Relaxed surfaces of La2MgO4 (P42/ncm)

Miller indices refer to the conventional cell with roughly a = 5.5 Å, c = 12.6 Å. A slab's termination, or an adsorbate's site, needn't be the most stable one. Unless it was free, the lattice is the bulk crystal's, which may come from another functional.

A (100) slab (16 La, 8 Mg and 32 O atoms), relaxed in r2SCAN with the first 24 atoms held:
56
Lattice="5.5654 0 0 0 12.4516 0 0 0 26.7708" pbc="T T F"
O 2.546 2.211 11.758
O 0.236 8.437 11.758
La 0.054 1.712 11.94
La 2.728 7.937 11.94
Mg 2.783 0 11.994
La 2.837 4.514 12.048
Mg 0 6.226 11.994
La 5.511 10.74 12.048
O 5.329 4.015 12.23
O 3.019 10.24 12.23
O 1.391 0 13.385
O 4.174 0.261 13.385
O 1.391 6.226 13.385
O 4.174 6.487 13.385
O 3.019 4.015 14.54
O 5.329 10.24 14.54
La 5.511 4.514 14.723
La 2.837 10.74 14.723
Mg 0 0 14.777
La 2.728 1.712 14.831
Mg 2.783 6.226 14.777
La 0.054 7.937 14.831
O 0.236 2.211 15.013
O 2.546 8.437 15.013
O 0.811 6.212 8.121
O 1.972 12.438 8.121
O 3.106 4.134 9.135
O 5.242 10.36 9.135
Mg 2.582 6.157 9.174
Mg 0.201 12.382 9.174
La 2.701 1.814 9.317
La 5.494 4.491 9.281
La 0.082 8.039 9.317
La 2.855 10.717 9.281
O 0.266 2.115 9.497
O 2.517 8.341 9.497
O 4.111 0.085 10.428
O 4.237 6.311 10.428
O 1.447 5.914 10.735
O 1.336 12.14 10.735
O 4.096 0.054 16.018
O 4.252 6.28 16.018
O 1.478 6.009 16.351
O 1.304 12.234 16.351
La 0.064 1.762 17.429
O 2.566 2.059 17.39
O 5.281 4.077 17.426
La 2.719 7.988 17.429
O 0.216 8.285 17.39
O 3.067 10.303 17.426
La 2.909 4.45 17.485
La 5.439 10.676 17.485
Mg 5.38 6.207 17.586
Mg 2.968 12.433 17.586
O 4.747 0.023 18.653
O 3.602 6.249 18.653

A (100) slab (16 La, 8 Mg and 32 O atoms), relaxed in r2SCAN with the first 24 atoms held:
56
Lattice="5.5654 0 0 0 12.4516 0 0 0 26.7708" pbc="T T F"
O 2.546 2.211 11.758
O 0.236 8.437 11.758
La 0.054 1.712 11.94
La 2.728 7.937 11.94
Mg 2.783 0 11.994
La 2.837 4.514 12.048
Mg 0 6.226 11.994
La 5.511 10.74 12.048
O 5.329 4.015 12.23
O 3.019 10.24 12.23
O 1.391 0 13.385
O 4.174 0.261 13.385
O 1.391 6.226 13.385
O 4.174 6.487 13.385
O 3.019 4.015 14.54
O 5.329 10.24 14.54
La 5.511 4.514 14.723
La 2.837 10.74 14.723
Mg 0 0 14.777
La 2.728 1.712 14.831
Mg 2.783 6.226 14.777
La 0.054 7.937 14.831
O 0.236 2.211 15.013
O 2.546 8.437 15.013
O 4.726 6.286 8.119
O 1.945 12.395 8.118
Mg 2.944 6.215 9.183
O 5.226 10.338 9.183
Mg 0.174 12.369 9.178
La 2.677 1.778 9.338
O 3.028 4.094 9.298
La 5.424 4.474 9.29
La 0.034 8.019 9.324
La 2.829 10.69 9.282
O 2.528 8.302 9.407
O 0.203 2.089 9.472
O 4.095 0.065 10.436
O 1.29 6.01 10.419
O 4.086 6.266 10.75
O 1.327 12.163 10.736
O 4.086 0.04 16.021
O 1.327 5.937 16.035
O 4.095 6.291 16.335
O 1.29 12.236 16.352
O 0.203 8.315 17.298
La 0.034 1.793 17.447
O 2.528 2.076 17.364
La 2.677 8.004 17.433
La 2.829 4.464 17.488
O 3.028 10.32 17.473
La 5.424 10.7 17.481
O 5.226 4.112 17.587
Mg 0.174 6.143 17.593
Mg 2.944 12.44 17.588
O 4.726 0.06 18.651
O 1.945 6.17 18.653

A (100) slab (16 La, 8 Mg and 32 O atoms), relaxed in r2SCAN with the first 18 atoms held:
56
Lattice="5.5654 0 0 0 12.4516 0 0 0 26.8792" pbc="T T F"
O 4.174 0 12.048
O 1.391 5.964 12.048
O 4.174 6.226 12.048
O 1.391 12.19 12.048
O 2.546 2.211 13.203
O 0.236 8.437 13.203
Mg 2.783 0 13.44
La 0.054 1.712 13.385
Mg 0 6.226 13.44
La 2.728 7.937 13.385
La 2.837 4.514 13.494
La 5.511 10.74 13.494
O 5.329 4.015 13.676
O 3.019 10.24 13.676
O 1.391 0 14.831
O 4.174 0.261 14.831
O 1.391 6.226 14.831
O 4.174 6.487 14.831
La 3.121 4.564 8.108
O 5.076 3.945 8.228
O 2.99 10.16 8.178
Mg 2.916 12.055 8.151
La 2.557 8.058 8.278
O 4.089 6.618 9.031
O 1.383 6.278 9.138
O 4.133 0.433 9.278
O 1.568 0.022 9.371
O 2.943 4.098 10.288
Mg 0.013 0.045 10.507
La 0.052 4.427 10.497
La 2.747 1.646 10.74
Mg 2.755 6.208 10.662
O 2.502 8.374 10.699
La 5.536 7.913 10.812
La 2.863 10.756 10.756
O 5.201 10.118 10.914
O 0.266 2.264 11.072
O 3.049 3.962 15.807
O 2.419 8.56 15.965
La 5.53 4.579 16.139
La 0.081 7.922 16.123
La 2.754 10.764 16.067
Mg 5.538 0.018 16.217
O 5.285 10.303 16.18
La 2.834 1.799 16.382
Mg 2.796 6.181 16.372
O 0.161 2.128 16.591
O 4.351 6.204 17.508
O 1.35 5.793 17.601
O 4.166 12.399 17.742
O 1.306 12.059 17.848
La 5.34 10.619 18.601
O 2.293 2.281 18.651
Mg 0.134 6.623 18.729
O 0.207 8.517 18.702
La 0.338 1.662 18.771

A (112) slab (32 La, 16 Mg and 64 O atoms), relaxed in r2SCAN with the first 46 atoms held:
112
Lattice="7.8706 0 0 0 14.7306 0 0 0 29.3445" pbc="T T F"
O 0 6.375 12.11
La 3.935 14.3 12.159
La 1.891 10.921 12.26
La 5.98 10.921 12.26
O 2.302 3.978 12.527
O 5.569 3.978 12.527
O 1.968 1.057 13.009
O 5.903 1.057 13.009
Mg 0 8.423 13.009
O 1.968 8.423 13.009
Mg 3.935 8.423 13.009
O 5.903 8.423 13.009
O 2.302 12.867 13.491
O 5.569 12.867 13.491
La 1.891 5.924 13.758
La 5.98 5.924 13.758
La 3.935 2.545 13.859
O 0 10.47 13.908
La 0 2.463 13.988
O 3.935 7.15 14.533
O 3.935 10.113 14.473
O 0 14.516 14.533
Mg 1.968 0.006 14.672
Mg 5.903 0.006 14.672
O 3.935 0.227 14.812
O 0 7.592 14.812
O 0 4.629 14.872
O 3.935 4.272 15.436
La 3.935 12.279 15.356
La 0 12.197 15.486
La 2.044 8.818 15.587
La 5.826 8.818 15.587
O 1.633 1.875 15.854
O 6.237 1.875 15.854
Mg 0 6.32 16.335
O 1.968 6.32 16.335
Mg 3.935 6.32 16.335
O 5.903 6.32 16.335
O 1.968 13.685 16.335
O 5.903 13.685 16.335
O 1.633 10.765 16.817
O 6.237 10.765 16.817
La 2.044 3.822 17.084
La 5.826 3.822 17.084
La 0 0.442 17.185
O 3.935 8.368 17.235
O 0 3.893 7.889
O 3.935 3.963 7.922
O 3.935 14.258 8.008
Mg 1.965 4.375 8.144
Mg 5.906 4.375 8.144
O 0 12.546 8.295
La 3.935 1.69 8.846
La 0 1.724 8.975
La 2.094 13.024 8.963
La 5.776 13.024 8.963
O 3.935 8.466 9.182
O 1.953 2.905 9.509
O 5.918 2.905 9.509
O 1.893 5.741 9.602
O 5.978 5.741 9.602
O 1.991 10.7 9.601
O 5.88 10.7 9.601
Mg 3.935 10.386 9.731
Mg 0 10.822 9.666
O 1.636 0.21 10.216
O 6.234 0.21 10.216
La 2.115 7.96 10.389
La 5.756 7.96 10.389
La 0 4.702 10.602
La 3.935 4.685 10.635
O 3.935 12.563 10.604
O 0 9.245 11.017
O 3.935 1.906 11.22
O 0 12.195 11.239
Mg 1.978 2.125 11.363
Mg 5.893 2.125 11.363
O 0 2.334 11.413
O 3.935 9.781 11.579
O 3.935 6.739 11.654
La 0 14.346 12.047
La 3.935 0.395 17.248
O 0 7.989 17.649
O 0 4.906 17.766
O 3.935 12.463 17.962
Mg 1.96 12.604 18.008
Mg 5.911 12.604 18.008
O 0 12.779 18.141
O 3.935 5.499 18.234
O 3.935 2.532 18.277
La 0 10.022 18.741
O 0 2.228 18.768
La 3.935 10.045 18.823
La 1.812 6.846 18.919
La 6.059 6.846 18.919
O 2.16 14.612 18.954
O 5.71 14.612 18.954
O 2.017 8.996 19.518
O 5.854 8.996 19.518
Mg 3.935 4.118 19.553
Mg 0 4.338 19.656
O 2.013 4.009 19.898
O 5.857 4.009 19.898
O 1.987 11.995 20.047
O 5.884 11.995 20.047
O 0 6.271 20.126
La 3.935 13.322 20.341
La 1.893 1.668 20.362
La 5.978 1.668 20.362
La 0 13.154 20.438
O 3.935 0.763 21.18
O 0 0.574 21.261

A (111) slab (24 La, 12 Mg and 48 O atoms), relaxed in r2SCAN with the first 36 atoms held:
84
Lattice="7.8706 0 0 3.9353 13.0587 0 0 0 26.6282" pbc="T T F"
O 7.871 8.478 11.303
O 3.935 3.908 11.572
Mg 1.968 4.157 11.651
Mg 5.903 4.157 11.651
O 7.871 4.407 11.73
Mg 3.935 10.687 11.651
O 5.903 10.687 11.651
Mg 7.871 10.687 11.651
O 9.838 10.687 11.651
O 7.871 12.896 11.999
O 2.302 6.266 12.318
O 5.569 6.266 12.318
O 3.935 12.695 12.636
La 7.871 1.956 12.938
La 5.98 8.462 13.012
La 9.762 8.462 13.012
La 3.935 1.909 13.085
O 3.935 9.845 13.449
O 1.968 3.565 13.527
O 5.903 3.565 13.527
O 7.871 10.343 13.606
La 3.935 5.22 13.97
La 5.826 11.726 14.043
La 9.915 11.726 14.043
La 7.871 5.173 14.116
O 7.871 7.493 14.419
O 2.302 0.863 14.737
O 5.569 0.863 14.737
O 3.935 7.292 15.056
O 7.871 2.722 15.325
Mg 1.968 2.972 15.404
Mg 5.903 2.972 15.404
Mg 3.935 9.501 15.404
O 5.903 9.501 15.404
Mg 7.871 9.501 15.404
O 9.838 9.501 15.404
O 3.935 5.093 7.841
O 7.871 5.131 7.873
O 5.894 11.604 7.857
O 9.847 11.604 7.857
Mg 1.968 5.569 7.976
Mg 5.903 5.569 7.976
Mg 7.871 12.025 7.972
Mg 3.935 12.135 7.959
O 7.871 0.821 8.897
O 3.935 0.729 9.003
O 5.94 7.299 9.013
O 9.801 7.299 9.013
La 3.935 3.156 9.321
La 7.871 3.065 9.392
La 5.842 9.645 9.372
La 9.899 9.645 9.372
O 7.871 10.878 9.632
O 1.978 4.482 9.666
O 5.893 4.482 9.666
O 3.935 11.198 9.723
La 7.871 6.416 10.229
La 3.935 6.46 10.339
La 5.933 12.971 10.274
La 9.808 12.971 10.274
O 3.935 8.68 10.825
O 1.687 2.043 11.091
O 6.184 2.043 11.091
O 3.935 3.138 15.489
O 3.935 11.664 15.753
O 1.758 5.096 15.896
O 6.113 5.096 15.896
O 7.871 11.546 16.102
La 3.935 0.661 16.722
La 5.844 7.203 16.827
La 9.897 7.203 16.827
La 7.871 0.698 16.868
O 1.946 2.723 17.503
O 5.924 2.723 17.503
La 7.871 4.144 17.54
O 7.871 9.164 17.493
O 3.935 9.295 17.509
La 3.935 4.009 17.633
La 5.947 10.613 17.56
La 9.794 10.613 17.56
O 5.849 12.8 17.822
O 9.892 12.8 17.822
O 3.935 6.22 17.877
O 7.871 6.303 17.871

A (001) slab (8 La, 4 Mg and 16 O atoms), relaxed in r2SCAN:
28
Lattice="5.5654 0 0 0 5.5654 0 0 0 26.2884" pbc="T T F"
O 3.087 3.05 7.808
O 5.251 5.216 7.808
La 5.431 2.87 8.184
La 2.933 5.369 8.178
O 1.661 1.077 9.71
O 4.426 1.605 9.948
Mg 2.764 2.726 9.92
O 1.132 3.875 9.944
Mg 0.011 5.539 9.925
O 3.936 4.365 10.183
La 2.683 0.057 11.733
La 0.023 2.722 11.731
O 0.219 0.178 12.174
O 2.55 2.524 12.18
O 5.332 3.015 14.086
O 3.002 5.361 14.092
La 2.805 2.817 14.536
La 5.466 5.482 14.533
O 1.154 1.174 16.083
Mg 2.794 0 16.341
O 3.915 1.664 16.323
Mg 5.547 2.813 16.346
O 1.643 3.934 16.318
O 4.443 4.462 16.556
La 0.15 0.17 18.089
La 2.648 2.669 18.082
O 2.468 0.323 18.458
O 0.304 2.489 18.459

A (110) slab (24 La, 12 Mg and 48 O atoms), relaxed in r2SCAN with the first 28 atoms held:
84
Lattice="7.8706 0 0 0 12.4516 0 0 0 25.8125" pbc="T T F"
O 0 2.211 11.755
O 3.935 10.24 11.755
La 3.935 4.514 12.013
La 0 7.937 12.013
Mg 0 0 12.089
O 1.968 0 12.089
Mg 3.935 0 12.089
O 5.903 0 12.089
O 1.968 6.226 12.089
O 5.903 6.226 12.089
La 0 4.514 12.166
La 3.935 7.937 12.166
O 3.935 2.211 12.424
O 0 10.24 12.424
O 0 0.261 14.057
La 2.044 1.712 14.057
La 5.826 1.712 14.057
O 1.633 4.015 14.057
O 6.237 4.015 14.057
O 3.935 5.964 14.057
Mg 1.968 6.226 14.057
Mg 5.903 6.226 14.057
O 0 6.487 14.057
O 2.302 8.437 14.057
O 5.569 8.437 14.057
La 1.891 10.74 14.057
La 5.98 10.74 14.057
O 3.935 12.19 14.057
O 1.968 6.226 7.917
O 5.903 6.226 7.917
Mg 3.935 0.278 8.105
Mg 0 12.174 8.105
O 1.968 0 8.164
O 5.903 0 8.164
O 3.935 2.283 8.339
La 0 4.601 8.25
La 3.935 7.85 8.25
O 0 10.169 8.339
La 3.935 4.413 8.371
La 0 8.039 8.371
O 0 2.504 8.617
O 3.935 9.947 8.617
La 1.867 1.683 10.009
La 6.003 1.683 10.009
La 2.068 10.769 10.009
La 5.802 10.769 10.009
O 3.935 0.107 10.099
O 2.255 4.13 10.059
O 5.616 4.13 10.059
O 0 6 10.068
Mg 1.968 6.226 10.106
Mg 5.903 6.226 10.106
O 3.935 6.452 10.068
O 1.681 8.321 10.059
O 6.19 8.321 10.059
O 0 12.345 10.099
O 3.935 2.088 15.933
O 0 10.364 15.933
Mg 0 0.036 16.049
O 1.968 6.226 16.021
O 5.903 6.226 16.021
Mg 3.935 12.416 16.049
O 1.968 0 16.054
O 5.903 0 16.054
La 0 4.512 16.098
La 3.935 4.577 16.149
La 0 7.875 16.149
La 3.935 7.94 16.098
O 0 2.087 16.374
O 3.935 10.364 16.374
O 2.036 3.894 17.609
O 5.835 3.894 17.609
O 1.899 8.557 17.609
O 5.971 8.557 17.609
La 1.983 1.752 17.789
La 5.888 1.752 17.789
La 1.953 10.7 17.789
La 5.918 10.7 17.789
O 0 6.189 17.977
Mg 1.968 6.226 18.004
Mg 5.903 6.226 18.004
O 3.935 6.262 17.977
O 3.935 0.18 18.225
O 0 12.271 18.225
